Relaxed structures from a DFT study of the etch step (*O)3SiF + HBr(g) → (*O)2SiBrF + *OH (HBr breaking the Si-O back bond) on α-cristobalite SiO2(101) with 4.9 single silanols per nm²

They can include metastable forms, forms that only their symmetry keeps from distorting, and reference structures, such as a clean host or a free molecule. Many lattices were held, and may come from another functional. Learned potentials proposed many of the starting structures, and made any amorphous part.

A slab (1 Br, 1 F, 16 H, 63 O and 32 Si atoms), relaxed in r2SCAN+rVV10 with the first 40 atoms held:
113
Lattice="12.8567 0 0 -2.0524 12.6918 0 0 0 25" pbc="T T F"
H 7.08 2.814 6
H 3.353 5.987 6
H -0.375 9.16 6
H 8.755 12.333 6
H 1.73 0.184 6.474
H 10.859 3.357 6.474
H 7.132 6.53 6.474
H 3.405 9.703 6.474
O 5.86 1.102 7.332
O 2.133 4.275 7.332
O 11.262 7.448 7.332
O 7.535 10.621 7.332
Si 6.589 2.542 7.355
Si 2.862 5.715 7.355
Si -0.866 8.888 7.355
Si 8.264 12.061 7.355
Si 2.254 0.295 7.843
O 9.267 0.518 7.774
Si 11.383 3.467 7.843
O 5.539 3.691 7.774
Si 7.656 6.64 7.843
O 1.812 6.864 7.774
Si 3.929 9.813 7.843
O 10.941 10.037 7.774
O 0 2.816 7.898
O 9.129 5.989 7.898
O 5.402 9.162 7.898
O 1.675 12.335 7.898
Si 5.232 0.017 8.345
O 2.383 1.84 8.29
Si 1.505 3.19 8.345
O 11.512 5.013 8.29
Si 10.634 6.363 8.345
O 7.785 8.186 8.29
Si 6.907 9.536 8.345
O 4.058 11.358 8.29
O 7.806 2.577 8.414
O 4.078 5.75 8.414
O 0.351 8.923 8.414
O 9.481 12.096 8.414
Si 9.106 1.719 8.851
O 10.407 2.677 8.863
Si 5.378 4.89 8.854
O 6.68 5.845 8.865
Si 1.65 8.065 8.856
O 2.955 9.025 8.875
Si 10.779 11.239 8.85
O -0.769 12.189 8.867
O 5.264 0.642 9.838
O 1.526 3.844 9.817
O 10.647 7.016 9.821
O 6.918 10.146 9.833
O 8.927 1.141 10.348
O 5.178 4.29 10.342
O 10.57 10.673 10.347
O 1.448 7.508 10.359
O 0.047 2.186 11.216
Si 0.836 3.601 11.249
O 9.1 5.434 11.229
Si 4.588 0.434 11.28
Si 9.95 6.814 11.258
O 5.58 8.355 11.267
Si 6.215 9.853 11.259
O 1.891 11.64 11.331
O 3.45 1.558 11.532
H 4.136 10.568 11.479
O 5.028 10.931 11.521
O -0.18 4.812 11.572
O 8.975 8.056 11.586
Si 9.419 1.43 11.86
Si 5.649 4.432 11.887
Si 1.928 7.678 11.899
Si 11.056 10.902 11.874
O 9.586 3.012 12.145
O 7.14 3.837 12.095
O 3.399 7.057 12.102
O -0.319 10.285 12.068
O 10.858 0.77 12.156
O -1.662 12.468 12.242
Si 8.663 4.327 12.336
O 5.742 5.972 12.338
O 2.05 9.244 12.314
O 5.683 0.639 12.45
Si 12.409 1.151 12.371
O 1.997 3.61 12.378
O 11.112 6.786 12.387
Si 4.954 7.376 12.409
O 7.38 10.027 12.368
Si 1.214 10.625 12.414
Si 3.278 2.676 12.705
Si -0.423 5.917 12.734
Si 8.706 9.173 12.735
O 4.603 3.595 12.796
O 0.857 6.906 12.834
O 9.996 10.152 12.839
O 8.341 0.75 12.853
Si 6.889 0.628 13.501
O -0.201 1.846 13.824
O 8.866 4.964 13.819
O 5.086 8.055 13.87
O 1.316 11.309 13.888
O 2.894 1.94 14.109
O -0.775 5.177 14.141
H 0.711 1.803 14.152
H 9.766 4.92 14.172
H 5.976 8.245 14.196
O 8.348 8.454 14.15
H 3.228 1.047 14.261
H -0.402 4.3 14.292
H 8.758 7.605 14.347
H 2.155 11.191 14.357
F 6.667 1.856 14.467
Br 4.7 11.538 14.786

A slab (1 Br, 1 F, 16 H, 63 O and 32 Si atoms), relaxed in r2SCAN+rVV10 with the first 40 atoms held:
113
Lattice="12.8567 0 0 -2.0524 12.6918 0 0 0 25" pbc="T T F"
H 7.08 2.814 6
H 3.353 5.987 6
H -0.375 9.16 6
H 8.755 12.333 6
H 1.73 0.184 6.474
H 10.859 3.357 6.474
H 7.132 6.53 6.474
H 3.405 9.703 6.474
O 5.86 1.102 7.332
O 2.133 4.275 7.332
O 11.262 7.448 7.332
O 7.535 10.621 7.332
Si 6.589 2.542 7.355
Si 2.862 5.715 7.355
Si -0.866 8.888 7.355
Si 8.264 12.061 7.355
Si 2.254 0.295 7.843
O 9.267 0.518 7.774
Si 11.383 3.467 7.843
O 5.539 3.691 7.774
Si 7.656 6.64 7.843
O 1.812 6.864 7.774
Si 3.929 9.813 7.843
O 10.941 10.037 7.774
O 0 2.816 7.898
O 9.129 5.989 7.898
O 5.402 9.162 7.898
O 1.675 12.335 7.898
Si 5.232 0.017 8.345
O 2.383 1.84 8.29
Si 1.505 3.19 8.345
O 11.512 5.013 8.29
Si 10.634 6.363 8.345
O 7.785 8.186 8.29
Si 6.907 9.536 8.345
O 4.058 11.358 8.29
O 7.806 2.577 8.414
O 4.078 5.75 8.414
O 0.351 8.923 8.414
O 9.481 12.096 8.414
Si 9.107 1.719 8.85
O 10.407 2.677 8.863
Si 5.378 4.89 8.855
O 6.68 5.845 8.865
Si 1.65 8.065 8.855
O 2.955 9.024 8.873
Si 10.779 11.239 8.85
O -0.769 12.19 8.867
O 5.262 0.644 9.837
O 1.525 3.844 9.817
O 10.647 7.015 9.821
O 6.917 10.147 9.833
O 8.929 1.142 10.348
O 5.178 4.293 10.344
O 10.569 10.672 10.346
O 1.448 7.51 10.359
O 0.045 2.187 11.218
Si 0.835 3.602 11.25
O 9.096 5.437 11.229
Si 4.584 0.433 11.277
Si 9.948 6.815 11.258
O 5.584 8.349 11.264
Si 6.214 9.849 11.258
O 1.88 11.642 11.33
O 3.449 1.56 11.53
H 4.135 10.539 11.536
O 5.021 10.921 11.52
O -0.179 4.813 11.573
O 8.975 8.058 11.584
Si 9.419 1.432 11.861
Si 5.648 4.431 11.889
Si 1.927 7.681 11.899
Si 11.053 10.901 11.874
O 9.586 3.015 12.141
O 7.139 3.838 12.097
O 3.397 7.058 12.103
O -0.323 10.281 12.071
O 10.858 0.773 12.161
O -1.663 12.468 12.241
Si 8.662 4.329 12.336
O 5.738 5.97 12.346
O 2.051 9.247 12.316
O 5.679 0.636 12.448
Si 12.41 1.151 12.373
O 1.997 3.61 12.379
O 11.11 6.785 12.388
Si 4.953 7.375 12.409
O 7.377 10.024 12.37
Si 1.209 10.626 12.413
Si 3.277 2.676 12.704
Si -0.424 5.919 12.735
Si 8.704 9.172 12.735
O 4.603 3.593 12.797
O 0.855 6.91 12.834
O 9.991 10.155 12.839
O 8.338 0.755 12.852
Si 6.886 0.633 13.498
O -0.196 1.842 13.827
O 8.867 4.961 13.821
O 5.084 8.062 13.867
O 1.312 11.312 13.888
O 2.892 1.936 14.106
O -0.775 5.181 14.143
O 8.348 8.452 14.149
H 0.718 1.8 14.15
H 9.77 4.922 14.169
H 5.975 8.255 14.189
H 3.229 1.045 14.258
H -0.394 4.308 14.298
H 8.762 7.606 14.349
H 2.145 11.182 14.363
F 6.661 1.862 14.463
Br 4.699 11.544 14.785

A slab (1 Br, 1 F, 16 H, 63 O and 32 Si atoms), relaxed in r2SCAN+rVV10 with the first 40 atoms held:
113
Lattice="12.8567 0 0 -2.0524 12.6918 0 0 0 25" pbc="T T F"
H 7.08 2.814 6
H 3.353 5.987 6
H -0.375 9.16 6
H 8.755 12.333 6
H 1.73 0.184 6.474
H 10.859 3.357 6.474
H 7.132 6.53 6.474
H 3.405 9.703 6.474
O 5.86 1.102 7.332
O 2.133 4.275 7.332
O 11.262 7.448 7.332
O 7.535 10.621 7.332
Si 6.589 2.542 7.355
Si 2.862 5.715 7.355
Si -0.866 8.888 7.355
Si 8.264 12.061 7.355
Si 2.254 0.294 7.843
O 9.266 0.518 7.774
Si 11.383 3.467 7.843
O 5.539 3.691 7.774
Si 7.656 6.64 7.843
O 1.812 6.864 7.774
Si 3.929 9.813 7.843
O 10.942 10.037 7.774
O 0 2.816 7.898
O 9.129 5.989 7.898
O 5.402 9.162 7.898
O 1.675 12.335 7.898
Si 5.232 0.017 8.345
O 2.383 1.84 8.29
Si 1.505 3.19 8.345
O 11.512 5.013 8.29
Si 10.634 6.363 8.345
O 7.785 8.186 8.29
Si 6.907 9.536 8.345
O 4.058 11.358 8.29
O 7.806 2.577 8.414
O 4.078 5.75 8.414
O 0.351 8.923 8.414
O 9.48 12.096 8.414
Si 10.778 11.238 8.849
Si 9.107 1.719 8.853
O 10.408 2.676 8.865
Si 5.38 4.893 8.852
O 6.682 5.847 8.865
Si 1.65 8.066 8.851
O 2.955 9.019 8.87
O -0.771 12.189 8.869
O 5.239 0.629 9.845
O 1.533 3.835 9.822
O 10.666 7.019 9.818
O 6.921 10.174 9.825
O 5.197 4.309 10.348
O 1.439 7.493 10.347
O 10.558 10.657 10.339
O 8.933 1.147 10.356
O 0.084 2.151 11.224
O 9.153 5.403 11.216
O 5.62 8.339 11.227
Si 6.24 9.842 11.248
Si 4.591 0.431 11.305
Si 0.851 3.577 11.255
Si 9.981 6.795 11.256
O 1.823 11.675 11.385
O 5.037 10.905 11.495
O 3.501 1.595 11.586
O -0.178 4.777 11.581
O 8.986 8.017 11.588
Si 9.444 1.416 11.866
Si 5.688 4.46 11.885
Si 1.945 7.657 11.876
Si 11.063 10.855 11.863
O 3.424 7.04 12.045
O -0.324 10.202 12.034
O 10.884 0.749 12.143
O 7.171 3.85 12.095
H 4.346 10.575 12.081
O 9.611 2.994 12.171
O -1.64 12.419 12.239
Si 8.7 4.318 12.336
O 5.787 5.997 12.349
O 2.055 9.217 12.306
O 5.732 0.595 12.438
Si 12.44 1.107 12.369
O 2.006 3.605 12.391
O 11.146 6.776 12.383
Si 4.97 7.385 12.37
O 7.4 9.984 12.37
Si 1.2 10.588 12.409
Si 3.318 2.728 12.738
Si -0.398 5.897 12.732
Si 8.722 9.129 12.742
O 4.637 3.655 12.808
O 0.895 6.869 12.826
O 10.008 10.114 12.84
O 8.377 0.736 12.871
Si 6.932 0.454 13.482
O -0.171 1.784 13.831
O 8.9 4.977 13.813
O 5.044 8.117 13.813
O 1.356 11.255 13.884
O -0.756 5.176 14.149
F 4.852 11.708 14.137
H 0.731 1.715 14.178
O 2.964 2.067 14.182
H 9.802 4.938 14.163
H 5.918 8.32 14.17
O 8.381 8.403 14.156
H -0.357 4.316 14.325
H 8.703 7.504 14.289
H 3.653 1.565 14.63
H 1.321 10.676 14.65
Br 6.553 1.842 15.147
